Relaxed structures from a DFT study of CCHCCHCH(C)O adsorbed on Ru(10-15)

They can include metastable forms and reference structures, such as a clean host or a free molecule. Learned potentials proposed many of the starting structures, and made any amorphous part.

A slab (C6H3ORu80), relaxed in rev-vdW-DF2 with the first 40 atoms held:
90
Lattice="12.5651 0 0 -1.1695 10.7792 0 0 0 22.5" pbc="T T F"
Ru 6.883 0.747 6
Ru 6.591 3.442 6
Ru 6.299 6.136 6
Ru 6.006 8.831 6
Ru 0.308 0.034 6.134
Ru 0.016 2.728 6.134
Ru -0.276 5.423 6.134
Ru -0.569 8.118 6.134
Ru 4.544 1.856 6.804
Ru 4.252 4.551 6.804
Ru 3.96 7.246 6.804
Ru 3.667 9.941 6.804
Ru 10.535 1.143 6.937
Ru 10.242 3.838 6.937
Ru 9.95 6.533 6.937
Ru 9.657 9.227 6.937
Ru 2.498 0.271 7.607
Ru 2.205 2.966 7.607
Ru 1.913 5.661 7.607
Ru 1.621 8.355 7.607
Ru 8.196 2.252 7.741
Ru 7.903 4.947 7.741
Ru 7.611 7.642 7.741
Ru 7.318 10.337 7.741
Ru 0.159 1.381 8.411
Ru -0.134 4.075 8.411
Ru -0.426 6.77 8.411
Ru -0.718 9.465 8.411
Ru 6.149 0.667 8.544
Ru 5.857 3.362 8.544
Ru 5.564 6.057 8.544
Ru 5.272 8.752 8.544
Ru 10.385 2.49 9.214
Ru 10.092 5.185 9.214
Ru 9.8 7.88 9.214
Ru 9.508 10.574 9.214
Ru 3.81 1.777 9.348
Ru 3.518 4.471 9.348
Ru 3.225 7.166 9.348
Ru 2.933 9.861 9.348
Ru 8.341 0.901 9.983
Ru 8.051 3.598 10.01
Ru 7.76 6.293 10.018
Ru 7.476 8.999 10.005
Ru 1.772 0.184 10.126
Ru 1.481 2.909 10.145
Ru 1.16 5.599 10.088
Ru 0.892 8.273 10.129
Ru 6.004 2.019 10.789
Ru 5.686 4.712 10.82
Ru 5.41 7.408 10.809
Ru 5.129 10.092 10.787
Ru 11.951 1.296 10.943
Ru 11.668 4.009 10.924
Ru 11.386 6.681 10.928
Ru 11.09 9.383 10.92
Ru 3.925 0.416 11.649
Ru 3.668 3.11 11.607
Ru 3.376 5.809 11.634
Ru 3.054 8.52 11.643
Ru 9.599 2.384 11.742
Ru 9.034 7.812 11.743
Ru 8.766 10.497 11.735
Ru 9.306 5.095 11.76
Ru 1.642 1.538 12.348
Ru 0.718 9.581 12.328
Ru 0.959 6.961 12.429
Ru 7.543 0.824 12.464
Ru 7.255 3.53 12.483
Ru 1.259 4.175 12.482
Ru 7.003 6.209 12.464
Ru 6.692 8.892 12.47
Ru 11.711 2.723 13.146
Ru 11.467 5.344 13.091
Ru 11.297 8.063 13.078
Ru 5.349 1.916 13.221
Ru 4.452 10.012 13.217
Ru 10.968 10.66 13.169
C 2.257 5.718 13.332
Ru 4.729 7.462 13.277
Ru 5.018 4.49 13.362
C 0.422 1.469 14.036
C 2.149 3.221 14.07
C 1.675 1.959 14.553
C 2.983 5.452 14.638
O 4.325 6.043 14.642
C 3.265 3.947 14.661
H 2.25 1.388 15.296
H 2.435 5.839 15.521
H 3.631 3.576 15.632

A slab (C6H3ORu80), relaxed in rev-vdW-DF2 with the first 40 atoms held:
90
Lattice="12.5651 0 0 -1.1695 10.7792 0 0 0 22.5" pbc="T T F"
Ru 6.883 0.747 6
Ru 6.591 3.442 6
Ru 6.299 6.136 6
Ru 6.006 8.831 6
Ru 0.308 0.034 6.134
Ru 0.016 2.728 6.134
Ru -0.276 5.423 6.134
Ru -0.569 8.118 6.134
Ru 4.544 1.856 6.804
Ru 4.252 4.551 6.804
Ru 3.96 7.246 6.804
Ru 3.667 9.941 6.804
Ru 10.535 1.143 6.937
Ru 10.242 3.838 6.937
Ru 9.95 6.533 6.937
Ru 9.657 9.227 6.937
Ru 2.498 0.271 7.607
Ru 2.205 2.966 7.607
Ru 1.913 5.661 7.607
Ru 1.621 8.355 7.607
Ru 8.196 2.252 7.741
Ru 7.903 4.947 7.741
Ru 7.611 7.642 7.741
Ru 7.318 10.337 7.741
Ru 0.159 1.381 8.411
Ru -0.134 4.075 8.411
Ru -0.426 6.77 8.411
Ru -0.718 9.465 8.411
Ru 6.149 0.667 8.544
Ru 5.857 3.362 8.544
Ru 5.564 6.057 8.544
Ru 5.272 8.752 8.544
Ru 10.385 2.49 9.214
Ru 10.092 5.185 9.214
Ru 9.8 7.88 9.214
Ru 9.508 10.574 9.214
Ru 3.81 1.777 9.348
Ru 3.518 4.471 9.348
Ru 3.225 7.166 9.348
Ru 2.933 9.861 9.348
Ru 8.345 0.902 9.994
Ru 8.056 3.598 10.006
Ru 7.754 6.287 10.012
Ru 7.475 8.997 10.006
Ru 1.765 0.188 10.124
Ru 1.475 2.895 10.137
Ru 1.165 5.593 10.085
Ru 0.902 8.271 10.124
Ru 6.001 2.017 10.793
Ru 5.698 4.7 10.814
Ru 5.403 7.409 10.813
Ru 5.129 10.091 10.794
Ru 11.963 1.292 10.928
Ru 11.692 4.006 10.933
Ru 11.381 6.691 10.918
Ru 11.091 9.383 10.913
Ru 3.645 3.107 11.644
Ru 3.382 5.821 11.637
Ru 3.929 0.419 11.654
Ru 9.625 2.391 11.741
Ru 9.025 7.799 11.744
Ru 3.061 8.517 11.651
Ru 8.77 10.491 11.746
Ru 9.304 5.097 11.774
Ru 0.72 9.585 12.321
Ru 1.673 1.532 12.367
Ru 0.919 6.998 12.395
Ru 7.553 0.817 12.466
Ru 7.269 3.517 12.477
Ru 1.268 4.177 12.479
Ru 6.999 6.207 12.465
Ru 6.685 8.898 12.472
Ru 11.776 2.713 13.127
Ru 11.415 5.373 13.093
Ru 11.278 8.072 13.076
Ru 5.319 1.948 13.223
Ru 4.463 10.004 13.228
Ru 11 10.683 13.154
Ru 5.053 4.546 13.307
C 2.204 5.769 13.282
Ru 4.75 7.384 13.306
C 0.549 1.415 14.039
C 1.447 3.675 14.51
O 4.186 5.861 14.646
C 2.708 5.741 14.706
C 0.6 2.546 14.903
C 2.189 4.481 15.315
H 2.382 6.631 15.28
H 0.183 2.502 15.92
H 2.326 4.294 16.387

A slab (C6H3ORu80), relaxed in rev-vdW-DF2 with the first 40 atoms held:
90
Lattice="12.5651 0 0 -1.1695 10.7792 0 0 0 22.5" pbc="T T F"
Ru 6.883 0.747 6
Ru 6.591 3.442 6
Ru 6.299 6.136 6
Ru 6.006 8.831 6
Ru 0.308 0.034 6.134
Ru 0.016 2.728 6.134
Ru -0.276 5.423 6.134
Ru -0.569 8.118 6.134
Ru 4.544 1.856 6.804
Ru 4.252 4.551 6.804
Ru 3.96 7.246 6.804
Ru 3.667 9.941 6.804
Ru 10.535 1.143 6.937
Ru 10.242 3.838 6.937
Ru 9.95 6.533 6.937
Ru 9.657 9.227 6.937
Ru 2.498 0.271 7.607
Ru 2.205 2.966 7.607
Ru 1.913 5.661 7.607
Ru 1.621 8.355 7.607
Ru 8.196 2.252 7.741
Ru 7.903 4.947 7.741
Ru 7.611 7.642 7.741
Ru 7.318 10.337 7.741
Ru 0.159 1.381 8.411
Ru -0.134 4.075 8.411
Ru -0.426 6.77 8.411
Ru -0.718 9.465 8.411
Ru 6.149 0.667 8.544
Ru 5.857 3.362 8.544
Ru 5.564 6.057 8.544
Ru 5.272 8.752 8.544
Ru 10.385 2.49 9.214
Ru 10.092 5.185 9.214
Ru 9.8 7.88 9.214
Ru 9.508 10.574 9.214
Ru 3.81 1.777 9.348
Ru 3.518 4.471 9.348
Ru 3.225 7.166 9.348
Ru 2.933 9.861 9.348
Ru 8.348 0.91 10.013
Ru 8.039 3.586 10.009
Ru 7.742 6.306 9.997
Ru 7.476 8.986 10.031
Ru 1.763 0.187 10.116
Ru 1.478 2.881 10.123
Ru 1.178 5.583 10.117
Ru 0.885 8.269 10.113
Ru 5.994 2.01 10.803
Ru 5.714 4.71 10.807
Ru 5.417 7.405 10.802
Ru 5.119 10.105 10.798
Ru 11.979 1.297 10.923
Ru 11.098 9.367 10.95
Ru 11.689 4.005 10.956
Ru 11.412 6.684 10.959
Ru 3.925 0.43 11.63
Ru 3.628 3.114 11.638
Ru 3.336 5.817 11.632
Ru 3.044 8.51 11.634
Ru 9.376 5.066 11.674
Ru 9.062 7.82 11.8
Ru 8.728 10.504 11.826
Ru 9.619 2.469 11.862
Ru 1.597 1.513 12.334
Ru 1.308 4.227 12.337
Ru 1.035 6.946 12.329
Ru 0.753 9.601 12.323
Ru 7.5 0.808 12.492
Ru 7.21 3.489 12.498
Ru 6.622 8.928 12.492
Ru 6.894 6.19 12.587
Ru 11.93 2.625 13.114
Ru 11.008 10.697 13.095
Ru 5.278 1.932 13.233
Ru 4.982 4.626 13.231
Ru 11.658 5.252 13.2
C 8.788 6.3 13.167
Ru 4.708 7.332 13.238
Ru 11.35 8.115 13.15
Ru 4.4 10.02 13.23
C 10.435 1.015 13.407
C 9.844 3.283 13.844
C 10.284 2.03 14.429
C 10.088 4.54 14.542
C 9.493 5.969 14.455
O 10.751 6.738 14.507
H 8.892 6.248 15.343
H 10.515 1.885 15.496
H 10.486 4.384 15.56

A slab (C6H3ORu80), relaxed in rev-vdW-DF2 with the first 40 atoms held:
90
Lattice="12.5651 0 0 -1.1695 10.7792 0 0 0 22.5" pbc="T T F"
Ru 6.883 0.747 6
Ru 6.591 3.442 6
Ru 6.299 6.136 6
Ru 6.006 8.831 6
Ru 0.308 0.034 6.134
Ru 0.016 2.728 6.134
Ru -0.276 5.423 6.134
Ru -0.569 8.118 6.134
Ru 4.544 1.856 6.804
Ru 4.252 4.551 6.804
Ru 3.96 7.246 6.804
Ru 3.667 9.941 6.804
Ru 10.535 1.143 6.937
Ru 10.242 3.838 6.937
Ru 9.95 6.533 6.937
Ru 9.657 9.227 6.937
Ru 2.498 0.271 7.607
Ru 2.205 2.966 7.607
Ru 1.913 5.661 7.607
Ru 1.621 8.355 7.607
Ru 8.196 2.252 7.741
Ru 7.903 4.947 7.741
Ru 7.611 7.642 7.741
Ru 7.318 10.337 7.741
Ru 0.159 1.381 8.411
Ru -0.134 4.075 8.411
Ru -0.426 6.77 8.411
Ru -0.718 9.465 8.411
Ru 6.149 0.667 8.544
Ru 5.857 3.362 8.544
Ru 5.564 6.057 8.544
Ru 5.272 8.752 8.544
Ru 10.385 2.49 9.214
Ru 10.092 5.185 9.214
Ru 9.8 7.88 9.214
Ru 9.508 10.574 9.214
Ru 3.81 1.777 9.348
Ru 3.518 4.471 9.348
Ru 3.225 7.166 9.348
Ru 2.933 9.861 9.348
Ru 8.342 0.908 10.012
Ru 8.053 3.597 10.01
Ru 7.775 6.301 10
Ru 7.473 8.989 10.002
Ru 1.774 0.194 10.129
Ru 1.464 2.89 10.118
Ru 1.189 5.586 10.142
Ru 0.875 8.275 10.108
Ru 5.976 2.011 10.829
Ru 5.698 4.713 10.815
Ru 5.418 7.396 10.793
Ru 5.105 10.103 10.814
Ru 11.956 1.303 10.916
Ru 11.685 4.001 10.927
Ru 11.396 6.691 10.931
Ru 11.084 9.383 10.941
Ru 3.681 3.123 11.633
Ru 3.368 5.806 11.633
Ru 3.12 8.505 11.58
Ru 3.967 0.42 11.679
Ru 9.334 5.113 11.747
Ru 9.049 7.804 11.749
Ru 8.737 10.488 11.742
Ru 9.595 2.408 11.763
Ru 1.499 1.502 12.399
Ru 1.261 4.273 12.445
Ru 0.643 9.672 12.434
Ru 7.556 0.804 12.491
Ru 7.318 3.532 12.461
Ru 6.987 6.205 12.469
Ru 1 6.903 12.452
Ru 6.699 8.904 12.467
Ru 11.755 2.653 13.076
Ru 11.598 5.355 13.072
Ru 11.209 8.027 13.088
Ru 10.941 10.76 13.081
Ru 4.785 7.286 13.235
C 2.531 2.96 13.306
Ru 5.029 4.751 13.29
C 2.077 8.398 13.286
Ru 4.471 9.993 13.286
Ru 5.415 1.88 13.387
C 3.485 0.096 13.69
C 2.124 9.515 14.203
C 3.754 1.188 14.618
C 3.246 2.628 14.583
O 4.553 3.358 14.657
H 1.886 9.391 15.269
H 2.668 2.92 15.48
H 4.022 0.871 15.638

A slab (C6H3ORu80), relaxed in rev-vdW-DF2 with the first 40 atoms held:
90
Lattice="12.5651 0 0 -1.1695 10.7792 0 0 0 22.5" pbc="T T F"
Ru 6.883 0.747 6
Ru 6.591 3.442 6
Ru 6.299 6.136 6
Ru 6.006 8.831 6
Ru 0.308 0.034 6.134
Ru 0.016 2.728 6.134
Ru -0.276 5.423 6.134
Ru -0.569 8.118 6.134
Ru 4.544 1.856 6.804
Ru 4.252 4.551 6.804
Ru 3.96 7.246 6.804
Ru 3.667 9.941 6.804
Ru 10.535 1.143 6.937
Ru 10.242 3.838 6.937
Ru 9.95 6.533 6.937
Ru 9.657 9.227 6.937
Ru 2.498 0.271 7.607
Ru 2.205 2.966 7.607
Ru 1.913 5.661 7.607
Ru 1.621 8.355 7.607
Ru 8.196 2.252 7.741
Ru 7.903 4.947 7.741
Ru 7.611 7.642 7.741
Ru 7.318 10.337 7.741
Ru 0.159 1.381 8.411
Ru -0.134 4.075 8.411
Ru -0.426 6.77 8.411
Ru -0.718 9.465 8.411
Ru 6.149 0.667 8.544
Ru 5.857 3.362 8.544
Ru 5.564 6.057 8.544
Ru 5.272 8.752 8.544
Ru 10.385 2.49 9.214
Ru 10.092 5.185 9.214
Ru 9.8 7.88 9.214
Ru 9.508 10.574 9.214
Ru 3.81 1.777 9.348
Ru 3.518 4.471 9.348
Ru 3.225 7.166 9.348
Ru 2.933 9.861 9.348
Ru 8.322 0.902 9.993
Ru 8.044 3.591 10.024
Ru 7.764 6.281 10.021
Ru 7.466 8.979 10.015
Ru 1.768 0.191 10.114
Ru 1.471 2.897 10.114
Ru 1.182 5.592 10.104
Ru 0.881 8.282 10.126
Ru 6.007 2.033 10.799
Ru 5.72 4.71 10.799
Ru 5.408 7.404 10.799
Ru 5.114 10.086 10.794
Ru 11.71 4.016 10.943
Ru 11.095 9.389 10.942
Ru 11.996 1.271 10.955
Ru 11.383 6.68 10.97
Ru 3.93 0.422 11.633
Ru 3.64 3.124 11.626
Ru 3.352 5.825 11.633
Ru 3.043 8.507 11.63
Ru 9.047 7.785 11.728
Ru 8.787 10.42 11.717
Ru 9.65 2.398 11.818
Ru 9.357 5.096 11.804
Ru 1.636 1.543 12.329
Ru 1.345 4.291 12.323
Ru 0.99 6.946 12.342
Ru 0.696 9.639 12.348
Ru 6.944 6.234 12.489
Ru 6.649 8.861 12.473
Ru 7.427 0.779 12.572
Ru 7.251 3.53 12.629
Ru 12.063 2.71 13.065
Ru 11.639 5.356 13.143
Ru 11.313 8.087 13.112
Ru 12.207 0.022 13.225
C 9.284 0.885 13.156
Ru 5.277 1.947 13.241
Ru 5.013 4.633 13.231
Ru 4.712 7.319 13.235
Ru 4.399 9.997 13.239
C 9.185 3.692 13.315
C 10.139 0.438 14.2
C 11.195 1.362 14.524
C 9.9 3.762 14.692
O 10.579 5.024 14.737
C 11.081 2.739 14.91
H 8.635 10.466 14.924
H 9.163 3.733 15.52
H 11.795 3.142 15.64
